Relaxed surfaces of Ta3C2Au2 (P-3m1)

Miller indices refer to the conventional cell with roughly a = 3.2 Å, c = 11.4 Å. A slab's termination, or an adsorbate's site, needn't be the most stable one. Unless it was free, the lattice is the bulk crystal's, which may come from another functional.

A (0001) slab (2 Au, 2 C and 3 Ta atoms), relaxed in r2SCAN:
7
Lattice="3.1141 0 0 -1.5571 2.6969 0 0 0 24.3722" pbc="T T F"
Au 1.557 0.899 7.472
Ta 0 1.798 9.651
C 1.557 0.899 10.863
Ta 0 0 12.186
C 0 1.798 13.51
Ta 1.557 0.899 14.721
Au 0 1.798 16.9
